Relaxed surfaces of Cu2HgSiTe4 (Pmn21)

Miller indices refer to the conventional cell with roughly a = 8.6 Å, b = 7.4 Å, c = 7.0 Å. A slab's termination, or an adsorbate's site, needn't be the most stable one. Unless it was free, the lattice is the bulk crystal's, which may come from another functional.

A (010) slab (8 Cu, 4 Hg, 4 Si and 16 Te atoms), relaxed in r2SCAN:
32
Lattice="7.0657 0 0 0 8.6358 0 0 0 26.6727" pbc="T T F"
Te 4.468 1.987 7.094
Te 4.468 6.649 7.094
Te 1.059 0 7.958
Cu 6.8 2.124 7.97
Cu 6.8 6.512 7.97
Si 3.596 0 8.399
Hg 3.689 4.318 8.527
Te 0.787 4.318 8.568
Hg 7.052 0 10.626
Te 4.232 0 10.869
Si 0.057 4.318 10.997
Te 4.576 4.318 11.2
Cu 3.548 2.153 12.086
Cu 3.548 6.483 12.086
Te 0.975 2.267 12.182
Te 0.975 6.368 12.182
Te 4.508 2.05 14.491
Te 4.508 6.585 14.491
Cu 0.015 2.165 14.587
Cu 0.015 6.47 14.587
Te 1.043 0 15.473
Si 3.59 0 15.676
Te 0.699 4.318 15.804
Hg 3.519 4.318 16.046
Hg 0.156 0 18.146
Te 4.319 0 18.105
Si 0.063 4.318 18.274
Cu 3.267 2.194 18.703
Te 4.592 4.318 18.715
Cu 3.267 6.442 18.703
Te 0.936 2.331 19.579
Te 0.936 6.305 19.579

A (110) slab (8 Cu, 4 Hg, 4 Si and 16 Te atoms), relaxed in r2SCAN:
32
Lattice="7.0657 0 0 0 11.3359 0 0 0 24.4498" pbc="T T F"
Te 0.66 2.647 7.137
Te 4.577 11.082 7.656
Hg 3.281 2.177 7.865
Cu 6.893 0.549 8.225
Te 0.866 6.513 8.457
Te 4.578 4.356 9.04
Si 0.084 4.218 9.051
Cu 3.229 6.48 9.214
Te 1.103 10.225 9.6
Si 3.629 10.476 9.928
Cu 0.118 7.99 10.409
Te 4.593 8.184 10.416
Cu 3.557 3.265 11.136
Te 0.994 3.429 11.296
Hg 0.029 0.736 11.456
Te 4.278 0.846 11.699
Te 0.745 7.2 12.751
Hg 3.562 7.31 12.994
Te 4.527 4.618 13.154
Cu 0.024 4.781 13.314
Cu 3.651 0.057 14.041
Te 1.06 11.198 14.033
Si 0.096 8.907 14.522
Te 4.636 9.157 14.85
Cu 6.762 1.566 15.236
Te 1.045 3.691 15.41
Si 3.617 3.828 15.399
Te 4.399 1.533 15.993
Cu 3.36 7.497 16.225
Hg 6.813 5.869 16.585
Te 1.045 8.3 16.794
Te 4.193 5.4 17.312

A (230) slab (20 Cu, 10 Hg, 10 Si and 40 Te atoms), relaxed in r2SCAN with the first 32 atoms held:
80
Lattice="7.0657 0 0 0 29.7808 0 0 0 24.9864" pbc="T T F"
Te 1.006 17.9 11.175
Hg 7.047 8.065 11.338
Te 4.488 15.65 11.278
Te 4.488 0.496 11.428
Te 4.215 8.095 11.391
Cu 3.524 10.567 11.402
Te 0.955 10.773 11.429
Si 3.553 18.017 11.382
Cu 3.524 25.482 11.389
Cu 7.057 0.702 11.454
Te 0.682 3.174 11.466
Hg 3.514 3.204 11.519
Cu 7.057 15.568 11.468
Si 0.02 23.033 11.475
Te 0.955 25.399 11.579
Te 4.538 23.15 11.682
Te 1.006 29.034 13.305
Te 4.488 26.784 13.408
Cu 3.524 6.835 13.518
Te 4.215 19.229 13.52
Hg 7.047 19.199 13.467
Cu 3.524 21.701 13.532
Si 3.553 29.151 13.511
Si 0.02 4.386 13.605
Te 4.488 11.63 13.557
Cu 7.057 11.836 13.584
Te 0.682 14.308 13.596
Hg 3.514 14.338 13.649
Te 0.955 21.907 13.559
Cu 7.057 26.702 13.597
Te 0.955 6.753 13.708
Te 4.538 4.503 13.811
Te 0.863 3.081 7.147
Te 4.509 7.879 7.17
Te 0.577 10.832 7.202
Te 4.49 0.66 7.354
Hg 3.195 10.224 7.801
Cu 3.235 2.767 7.862
Cu 6.834 8.552 7.873
Si 6.787 1.119 8.055
Te 1.01 6.704 9.027
Te 3.884 26.503 9.042
Te 4.518 4.476 9.179
Te 0.604 21.976 9.247
Cu 0.032 4.332 9.262
Si 3.558 6.832 9.275
Te 0.756 14.371 9.293
Te 4.499 19.059 9.278
Cu 3.612 29.019 9.327
Si 0.011 11.991 9.396
Te 0.998 29.244 9.358
Te 4.503 12.025 9.502
Hg 6.448 26.8 9.689
Cu 3.147 14.103 9.86
Cu 6.839 19.71 9.948
Hg 3.242 21.459 9.898
Cu 3.307 2.693 15.038
Hg 6.775 0.944 15.088
Cu 6.68 8.3 15.126
Hg 2.916 25.383 15.297
Te 0.97 10.378 15.485
Si 3.544 10.412 15.591
Te 4.531 22.94 15.628
Te 4.137 0.427 15.74
Te 0.966 3.344 15.708
Te 4.289 8.032 15.694
Si 0.025 15.571 15.711
Cu 3.565 18.07 15.724
Cu 0.079 23.165 15.66
Te 0.985 17.927 15.808
Te 0.351 25.681 15.944
Te 4.542 15.699 15.959
Si 3.254 21.284 16.932
Cu 3.301 13.85 17.114
Cu 6.767 19.636 17.124
Hg 6.728 12.179 17.185
Te 0.958 21.743 17.632
Te 4.11 11.571 17.784
Te 0.976 14.524 17.816
Te 4.395 19.322 17.839

A (120) slab (16 Cu, 8 Hg, 8 Si and 32 Te atoms), relaxed in r2SCAN:
64
Lattice="7.0657 0 0 0 18.7678 0 0 0 27.1138" pbc="T T F"
Te 4.663 1.48 7.353
Te 0.95 3.753 7.574
Te 4.546 8.769 7.925
Cu 3.342 3.427 8.176
Te 0.674 11.682 8.258
Te 3.987 16.042 8.309
Si 6.864 1.758 8.443
Cu 6.881 9.357 8.638
Hg 3.303 11.049 8.899
Cu 3.709 18.495 8.939
Te 1.14 18.512 8.96
Hg 6.488 16.152 9.195
Te 1.067 7.378 9.537
Cu 0.086 5.034 9.632
Te 4.587 5.111 9.561
Si 3.605 7.436 9.869
Si 0.042 12.42 10.595
Cu 3.595 15.061 10.612
Te 4.57 12.632 10.807
Cu 0.067 1.104 10.896
Te 1.026 14.733 10.991
Te 4.513 0.795 11.174
Te 0.737 3.523 11.612
Hg 3.595 3.467 11.697
Hg 0.001 8.308 12.001
Te 4.233 8.374 12.145
Cu 3.556 10.856 12.377
Te 0.975 11.005 12.48
Te 4.486 15.986 12.88
Te 1.004 18.333 12.921
Cu 0.005 15.957 13.039
Si 3.58 18.345 13.196
Si 0.047 4.396 13.918
Cu 3.538 6.784 14.075
Te 4.537 4.409 14.192
Te 0.953 6.756 14.234
Te 4.508 11.736 14.634
Cu 0.023 11.885 14.737
Te 0.7 14.367 14.968
Hg 3.533 14.433 15.113
Hg 0.063 0.507 15.417
Te 4.27 0.45 15.502
Te 0.98 3.179 15.94
Te 4.559 8.009 16.123
Cu 3.6 2.869 16.217
Te 1.037 10.109 16.306
Cu 0.062 7.68 16.501
Si 3.575 10.322 16.519
Si 0.072 15.306 17.245
Cu 3.619 17.708 17.482
Te 4.6 15.363 17.577
Te 1.054 17.63 17.553
Hg 2.955 6.59 17.918
Cu 0.176 4.246 18.175
Te 4.673 4.23 18.153
Hg 6.836 11.693 18.214
Cu 3.348 13.384 18.476
Si 3.331 2.215 18.671
Te 0.454 6.699 18.805
Cu 6.875 0.547 18.938
Te 4.207 11.06 18.856
Te 1.013 13.973 19.188
Te 4.483 0.221 19.54
Te 1.13 2.493 19.761
